Relaxed structures from a DFT study of the reaction Hf* + 2 AlCl3(g) → [2 Al in Hf's place, with 2 Cl adsorbed]* + HfCl4(g) at a top Hf atom (originally bonded to 6 O) on bare monoclinic HfO2(-111)

They can include metastable forms and reference structures, such as a clean host or a free molecule. Learned potentials proposed many of the starting structures, and made any amorphous part.

A slab (Al2Cl2Hf35O72), relaxed in r2SCAN+rVV10 with the first 36 atoms held:
111
Lattice="11.8704 0 0 -4.9449 11.0328 0 0 0 27.5" pbc="T T F"
O 7.925 3.174 6
O 2.319 6.852 6
O -3.286 10.529 6
O 10.59 0.415 6.448
O 4.985 4.093 6.448
O -0.62 7.771 6.448
O 4.385 0.5 6.553
O -1.22 4.177 6.553
O 5.045 7.855 6.553
O 8.164 0.628 6.949
Hf 9.442 2.306 6.904
O 2.559 4.306 6.949
Hf 3.837 5.984 6.904
O -3.046 7.983 6.949
Hf -1.768 9.662 6.904
O 1.771 1.988 7.136
O 8.036 5.665 7.136
O 2.431 9.343 7.136
Hf 3.791 2.556 7.16
Hf -1.815 6.234 7.16
Hf 4.451 9.911 7.16
Hf 6.25 0.095 7.445
Hf 0.579 0.316 7.425
Hf 0.645 3.773 7.445
Hf 6.844 3.994 7.425
Hf 6.91 7.45 7.445
Hf 1.239 7.671 7.425
O 5.826 2.099 7.943
O 0.221 5.776 7.943
O 6.486 9.454 7.943
O -0.571 2.208 8.154
O 5.695 5.886 8.154
O 0.089 9.564 8.154
O 8.513 3.061 8.492
O 2.908 6.738 8.492
O -2.697 10.416 8.492
O 3.752 2.943 9.119
O -1.87 6.585 9.133
O 4.403 10.256 9.131
O 6.64 0.199 9.496
O 1.032 3.853 9.493
O 7.305 7.534 9.507
O 0.248 0.266 9.722
O 6.493 3.95 9.738
O 0.886 7.63 9.72
Hf 5.493 2.033 10.041
Hf -0.131 5.711 10.04
Hf 6.137 9.375 10.028
O 4.2 0.436 10.093
Hf -0.292 2.232 10.244
O -1.373 4.09 10.223
O 4.875 7.784 10.181
Hf 6.003 5.92 10.313
Hf 0.379 9.605 10.275
O 9.636 1.675 10.529
Hf 8.531 3.532 10.517
Hf 2.927 7.237 10.497
Hf -2.65 10.884 10.454
O 4.063 5.361 10.637
Hf 8.358 0.121 10.747
Hf 2.769 3.797 10.713
O -1.553 9.029 10.651
Hf -2.848 7.403 10.77
O 1.804 1.853 11.031
O 2.439 9.219 11.012
O 8.073 5.499 11.072
O 7.228 1.953 11.29
O 1.615 5.607 11.259
O -3.988 9.297 11.291
O 4.408 2.809 11.633
O -1.129 6.497 11.648
O 5.187 10.247 11.64
O 0.443 10.341 12.21
O -0.276 2.411 12.267
O 6.125 6.521 12.278
O 3.305 7.266 12.615
O -2.385 11.011 12.581
O 8.985 3.535 12.689
O 7.995 0.038 12.814
O 2.345 3.757 12.841
O -3.146 7.398 12.875
O 0.867 7.655 12.957
O 6.426 3.897 13.135
Hf 1.512 1.736 13.153
Hf 2.05 5.788 13.32
Hf 2.114 9.227 13.257
Hf -3.589 9.409 13.324
Hf 7.573 2.071 13.453
Al 10.426 2.802 13.51
Hf 7.799 5.444 13.475
Hf 4.481 3.327 13.561
Hf -1.034 7.186 13.559
Hf 5.158 10.52 13.605
O 0.304 0.184 13.785
Hf -0.486 10.937 13.838
Hf 5.147 7.158 13.854
O 6.429 8.844 13.887
O 5.683 1.607 13.96
O 9.553 1.392 14.08
O 3.918 5.317 14.168
O -1.69 9.095 14.162
O 3.231 1.763 14.284
O 3.949 9.029 14.29
O -2.066 5.624 14.415
O 0.461 5.919 14.573
O -0.298 3.306 14.682
O 0.969 9.933 14.698
O 6.628 6.244 14.793
Al -0.717 4.832 15.369
Cl 7.942 3.418 15.557
Cl -0.835 5.1 17.445

A slab (Al2Cl2Hf35O72), relaxed in r2SCAN+rVV10 with the first 36 atoms held:
111
Lattice="11.8704 0 0 -4.9449 11.0328 0 0 0 27.5" pbc="T T F"
O 7.925 3.174 6
O 2.319 6.852 6
O -3.286 10.529 6
O 10.59 0.415 6.448
O 4.985 4.093 6.448
O -0.62 7.771 6.448
O 4.385 0.5 6.553
O -1.22 4.177 6.553
O 5.045 7.855 6.553
O 8.164 0.628 6.949
Hf 9.442 2.306 6.904
O 2.559 4.306 6.949
Hf 3.837 5.984 6.904
O -3.046 7.983 6.949
Hf -1.768 9.662 6.904
O 1.771 1.988 7.136
O 8.036 5.665 7.136
O 2.431 9.343 7.136
Hf 3.791 2.556 7.16
Hf -1.815 6.234 7.16
Hf 4.451 9.911 7.16
Hf 6.25 0.095 7.445
Hf 0.579 0.316 7.425
Hf 0.645 3.773 7.445
Hf 6.844 3.994 7.425
Hf 6.91 7.45 7.445
Hf 1.239 7.671 7.425
O 5.826 2.099 7.943
O 0.221 5.776 7.943
O 6.486 9.454 7.943
O -0.571 2.208 8.154
O 5.695 5.886 8.154
O 0.089 9.564 8.154
O 8.513 3.061 8.492
O 2.908 6.738 8.492
O -2.697 10.416 8.492
O 3.732 2.927 9.134
O -1.871 6.562 9.128
O 4.405 10.242 9.12
O 6.633 0.203 9.493
O 1.033 3.848 9.508
O 7.305 7.531 9.504
O 0.248 0.275 9.713
O 6.494 3.951 9.739
O 0.873 7.616 9.726
Hf 5.464 2.042 10.021
Hf -0.105 5.707 10.049
Hf 6.147 9.367 10.024
O 4.205 0.433 10.127
O -1.368 4.082 10.243
O 4.88 7.784 10.202
Hf -0.298 2.229 10.262
Hf 5.986 5.931 10.324
Hf 0.387 9.596 10.285
O 9.618 1.679 10.535
Hf 8.541 3.543 10.502
Hf 2.918 7.215 10.515
Hf -2.654 10.88 10.451
O 4.054 5.352 10.591
O -1.554 9.023 10.629
Hf 8.362 0.084 10.707
Hf -2.84 7.412 10.74
Hf 2.756 3.815 10.768
O 1.798 1.848 11.044
O 2.436 9.199 10.99
O 8.051 5.498 11.077
O 7.207 1.96 11.279
O 1.623 5.603 11.29
O -3.985 9.308 11.273
O -1.151 6.479 11.629
O 5.213 10.282 11.605
O 4.459 2.855 11.657
O 0.443 10.278 12.234
O -0.308 2.357 12.322
O 6.07 6.443 12.319
O 3.311 7.268 12.609
O -2.386 10.987 12.575
O 8.943 3.519 12.707
O 3.044 11.02 12.745
O -3.157 7.417 12.827
O 2.284 3.717 12.888
O 0.846 7.624 12.982
Hf 1.537 1.704 13.149
Hf 7.55 1.968 13.309
Hf 2.124 9.163 13.307
Hf -3.597 9.396 13.323
Hf 7.724 5.525 13.414
Al 10.371 2.78 13.533
O 6.537 3.806 13.518
Hf 2.073 5.805 13.453
Hf -1.066 7.136 13.537
Hf 4.499 3.245 13.604
Hf 5.187 10.557 13.567
O 0.314 0.183 13.83
O 6.416 8.834 13.82
Hf -0.48 10.861 13.868
O 5.726 1.509 13.993
O 4.068 5.176 13.963
Hf 5.055 7.158 13.952
O 9.406 1.418 14.146
O -1.703 9.058 14.175
O 4.012 9.13 14.23
O 3.247 1.7 14.304
O -2.24 5.619 14.436
O 0.28 5.777 14.432
O 0.98 9.895 14.732
O -0.54 3.261 14.847
O 6.625 6.285 14.813
Al -0.883 4.845 15.388
Cl 2.763 7.022 15.599
Cl -0.996 5.305 17.432

A slab (Al2Cl2Hf35O72), relaxed in r2SCAN+rVV10 with the first 36 atoms held:
111
Lattice="11.8704 0 0 -4.9449 11.0328 0 0 0 27.5" pbc="T T F"
O 7.925 3.174 6
O 2.319 6.852 6
O -3.286 10.529 6
O 10.59 0.415 6.448
O 4.985 4.093 6.448
O -0.62 7.771 6.448
O 4.385 0.5 6.553
O -1.22 4.177 6.553
O 5.045 7.855 6.553
O 8.164 0.628 6.949
Hf 9.442 2.306 6.904
O 2.559 4.306 6.949
Hf 3.837 5.984 6.904
O -3.046 7.983 6.949
Hf -1.768 9.662 6.904
O 1.771 1.988 7.136
O 8.036 5.665 7.136
O 2.431 9.343 7.136
Hf 3.791 2.556 7.16
Hf -1.815 6.234 7.16
Hf 4.451 9.911 7.16
Hf 6.25 0.095 7.445
Hf 0.579 0.316 7.425
Hf 0.645 3.773 7.445
Hf 6.844 3.994 7.425
Hf 6.91 7.45 7.445
Hf 1.239 7.671 7.425
O 5.826 2.099 7.943
O 0.221 5.776 7.943
O 6.486 9.454 7.943
O -0.571 2.208 8.154
O 5.695 5.886 8.154
O 0.089 9.564 8.154
O 8.513 3.061 8.492
O 2.908 6.738 8.492
O -2.697 10.416 8.492
O 3.734 2.889 9.133
O -1.867 6.582 9.126
O 4.392 10.243 9.131
O 6.637 0.19 9.504
O 1.037 3.858 9.489
O 7.303 7.518 9.503
O 0.233 0.27 9.739
O 6.503 3.934 9.742
O 0.881 7.627 9.717
Hf 5.492 2.025 10.039
Hf -0.115 5.707 10.021
Hf 6.136 9.381 10.044
O 4.21 0.437 10.193
O -1.408 4.123 10.161
O 4.883 7.774 10.18
Hf -0.292 2.258 10.276
Hf 5.987 5.907 10.278
Hf 0.37 9.601 10.27
Hf 8.553 3.51 10.516
Hf 2.939 7.231 10.487
Hf -2.676 10.892 10.492
O 9.655 1.658 10.575
O 4.048 5.343 10.567
O -1.577 9.037 10.577
Hf 2.767 3.773 10.731
Hf -2.838 7.437 10.738
Hf 8.38 0.068 10.755
O 2.398 9.195 11.043
O 1.748 1.839 11.083
O 8.062 5.478 11.087
O 1.632 5.618 11.245
O 7.228 1.923 11.313
O -3.989 9.276 11.267
O 4.499 2.881 11.642
O -1.073 6.601 11.618
O 5.143 10.19 11.654
O -0.2 2.915 12.204
O 6.025 6.387 12.276
O 0.369 10.085 12.283
O 3.245 7.24 12.583
O -2.415 10.965 12.615
O 8.99 3.451 12.708
O 2.423 3.711 12.827
O -3.17 7.388 12.827
O 3.082 11.021 12.826
Hf 1.311 1.823 13.24
Hf 7.713 5.447 13.346
Hf 2.029 5.716 13.296
Hf -3.617 9.382 13.314
Hf 7.598 1.987 13.385
Hf 2.048 9.159 13.352
O 0.159 0.167 13.471
Al -1.11 3.862 13.496
Hf 4.436 3.233 13.605
O 6.509 3.785 13.557
Hf -1.119 6.953 13.581
O 0.118 5.189 13.691
O 0.901 7.491 13.65
Hf 5.085 10.473 13.686
O 6.368 8.804 13.82
O 5.651 1.503 13.854
Hf 5.093 7.109 13.873
Hf -0.566 10.847 13.867
O 3.896 5.277 14.216
O -2.238 5.352 14.167
O -1.747 9.003 14.21
O 3.155 1.736 14.298
O 3.899 8.946 14.33
O 9.236 1.311 14.514
O -0.242 2.671 14.648
O 6.636 6.261 14.763
O 0.968 9.991 14.761
Al 10.461 1.866 15.675
Cl 6.107 10.897 16.336
Cl 9.627 3.118 17.148

A slab (Al2Cl2Hf35O72), relaxed in r2SCAN+rVV10 with the first 36 atoms held:
111
Lattice="11.8704 0 0 -4.9449 11.0328 0 0 0 27.5" pbc="T T F"
O 7.925 3.174 6
O 2.319 6.852 6
O -3.286 10.529 6
O 10.59 0.415 6.448
O 4.985 4.093 6.448
O -0.62 7.771 6.448
O 4.385 0.5 6.553
O -1.22 4.177 6.553
O 5.045 7.855 6.553
O 8.164 0.628 6.949
Hf 9.442 2.306 6.904
O 2.559 4.306 6.949
Hf 3.837 5.984 6.904
O -3.046 7.983 6.949
Hf -1.768 9.662 6.904
O 1.771 1.988 7.136
O 8.036 5.665 7.136
O 2.431 9.343 7.136
Hf 3.791 2.556 7.16
Hf -1.815 6.234 7.16
Hf 4.451 9.911 7.16
Hf 6.25 0.095 7.445
Hf 0.579 0.316 7.425
Hf 0.645 3.773 7.445
Hf 6.844 3.994 7.425
Hf 6.91 7.45 7.445
Hf 1.239 7.671 7.425
O 5.826 2.099 7.943
O 0.221 5.776 7.943
O 6.486 9.454 7.943
O -0.571 2.208 8.154
O 5.695 5.886 8.154
O 0.089 9.564 8.154
O 8.513 3.061 8.492
O 2.908 6.738 8.492
O -2.697 10.416 8.492
O 3.732 2.913 9.129
O -1.862 6.604 9.134
O 4.413 10.259 9.122
O 6.63 0.197 9.492
O 1.039 3.847 9.497
O 7.319 7.536 9.5
O 6.49 3.946 9.725
O 0.886 7.629 9.726
O 0.246 0.266 9.759
Hf 5.464 2.022 10.029
Hf -0.105 5.704 10.02
Hf 6.181 9.371 10.044
O -1.4 4.111 10.127
O 4.186 0.437 10.156
O 4.891 7.784 10.174
Hf -0.291 2.247 10.274
Hf 5.983 5.925 10.256
Hf 0.371 9.612 10.298
Hf 8.543 3.546 10.469
Hf 2.932 7.239 10.489
Hf -2.676 10.875 10.534
O 9.633 1.681 10.574
O 4.058 5.358 10.597
O -1.548 9.02 10.621
Hf 8.372 0.084 10.706
Hf 2.766 3.783 10.738
Hf -2.826 7.431 10.786
O 8.034 5.517 11.028
O 2.434 9.215 11.008
O 1.756 1.857 11.128
O 7.203 1.937 11.271
O 1.645 5.611 11.251
O -3.972 9.245 11.327
O 4.492 2.883 11.645
O -1.108 6.456 11.638
O 5.152 10.213 11.616
O -0.316 2.775 12.233
O 6.08 6.409 12.289
O 0.45 10.282 12.257
O 8.826 3.59 12.61
O 3.389 7.288 12.6
O -2.364 10.934 12.641
O 8.037 0.023 12.804
O 2.41 3.794 12.843
O -3.112 7.289 12.938
O 0.929 7.56 13.013
Hf 1.354 1.86 13.306
Hf 7.546 2.007 13.298
Hf 7.685 5.476 13.269
Hf 2.189 5.785 13.319
Hf 2.095 9.225 13.286
O 0.169 0.234 13.465
Al 10.385 3.137 13.527
O 6.482 3.818 13.539
Hf -3.499 9.395 13.48
Hf 4.462 3.276 13.604
Hf -0.912 6.948 13.556
Hf 5.145 10.598 13.564
O 6.416 8.883 13.831
Hf 5.172 7.219 13.886
O -1.449 8.826 13.926
Hf -0.555 10.857 13.918
O 5.687 1.519 13.951
O 9.483 1.628 14.081
O 3.218 1.809 14.245
O 3.991 5.332 14.214
O -1.7 4.945 14.278
O 3.963 9.066 14.306
O 0.074 2.975 14.636
O 0.68 5.787 14.663
O 6.714 6.291 14.747
O 0.992 9.904 14.738
Al -0.286 4.516 15.391
Cl -2.891 10.44 15.705
Cl -0.61 4.644 17.451

A slab (Al2Cl2Hf35O72), relaxed in r2SCAN+rVV10 with the first 36 atoms held:
111
Lattice="11.8704 0 0 -4.9449 11.0328 0 0 0 27.5" pbc="T T F"
O 7.925 3.174 6
O 2.319 6.852 6
O -3.286 10.529 6
O 10.59 0.415 6.448
O 4.985 4.093 6.448
O -0.62 7.771 6.448
O 4.385 0.5 6.553
O -1.22 4.177 6.553
O 5.045 7.855 6.553
O 8.164 0.628 6.949
Hf 9.442 2.306 6.904
O 2.559 4.306 6.949
Hf 3.837 5.984 6.904
O -3.046 7.983 6.949
Hf -1.768 9.662 6.904
O 1.771 1.988 7.136
O 8.036 5.665 7.136
O 2.431 9.343 7.136
Hf 3.791 2.556 7.16
Hf -1.815 6.234 7.16
Hf 4.451 9.911 7.16
Hf 6.25 0.095 7.445
Hf 0.579 0.316 7.425
Hf 0.645 3.773 7.445
Hf 6.844 3.994 7.425
Hf 6.91 7.45 7.445
Hf 1.239 7.671 7.425
O 5.826 2.099 7.943
O 0.221 5.776 7.943
O 6.486 9.454 7.943
O -0.571 2.208 8.154
O 5.695 5.886 8.154
O 0.089 9.564 8.154
O 8.513 3.061 8.492
O 2.908 6.738 8.492
O -2.697 10.416 8.492
O 3.737 2.896 9.125
O -1.878 6.557 9.127
O 4.388 10.241 9.129
O 6.635 0.183 9.502
O 1.025 3.851 9.499
O 7.305 7.524 9.5
O 0.234 0.276 9.737
O 6.5 3.935 9.745
O 0.884 7.631 9.711
Hf 5.504 2.023 10.045
Hf -0.119 5.71 10.022
Hf 6.137 9.383 10.028
O 4.214 0.431 10.189
O 4.885 7.779 10.176
Hf -0.3 2.262 10.315
O -1.39 4.114 10.264
Hf 5.996 5.909 10.283
Hf 0.369 9.599 10.27
Hf 8.532 3.493 10.54
Hf 2.943 7.237 10.482
Hf -2.672 10.876 10.463
O 9.648 1.658 10.553
O 4.062 5.344 10.582
O -1.587 9.041 10.552
Hf 2.778 3.78 10.714
Hf -2.846 7.44 10.741
Hf 8.36 0.092 10.757
O 2.401 9.194 11.047
O 1.765 1.83 11.061
O 8.066 5.477 11.089
O 1.643 5.62 11.225
O 7.225 1.923 11.316
O -3.998 9.29 11.281
O 4.463 2.844 11.622
O -1.06 6.657 11.591
O 5.168 10.222 11.633
O -0.225 2.723 12.335
O 6.046 6.444 12.267
O 0.356 10.055 12.291
O 3.233 7.232 12.577
O -2.428 10.973 12.596
O 8.983 3.426 12.735
O 2.408 3.684 12.819
O -3.167 7.398 12.82
O 3.061 11.031 12.805
Hf 1.433 1.725 13.165
Hf 7.704 5.434 13.35
Hf 2.015 5.703 13.279
Hf 2.067 9.147 13.343
Hf -3.601 9.372 13.34
O 6.458 3.802 13.356
Hf 7.622 1.982 13.503
Al -1.163 3.856 13.535
O 0.092 5.173 13.545
Hf 4.458 3.241 13.576
Hf -1.111 6.955 13.557
Hf 5.128 10.44 13.624
O 0.219 0.162 13.72
O 0.921 7.474 13.708
O 5.667 1.514 13.873
Hf 5.088 7.091 13.87
O 6.399 8.79 13.88
Hf -0.531 10.842 13.887
O -2.248 5.408 14.146
O 3.894 5.265 14.19
O -1.737 9.024 14.213
O 3.19 1.709 14.294
O 3.922 8.936 14.3
O 9.301 1.054 14.545
O 6.607 6.216 14.766
O 1.001 10.001 14.763
O -0.65 2.959 14.944
Al 10.045 2.063 15.782
Cl 8.053 3.162 15.926
Cl 10.593 0.995 17.508
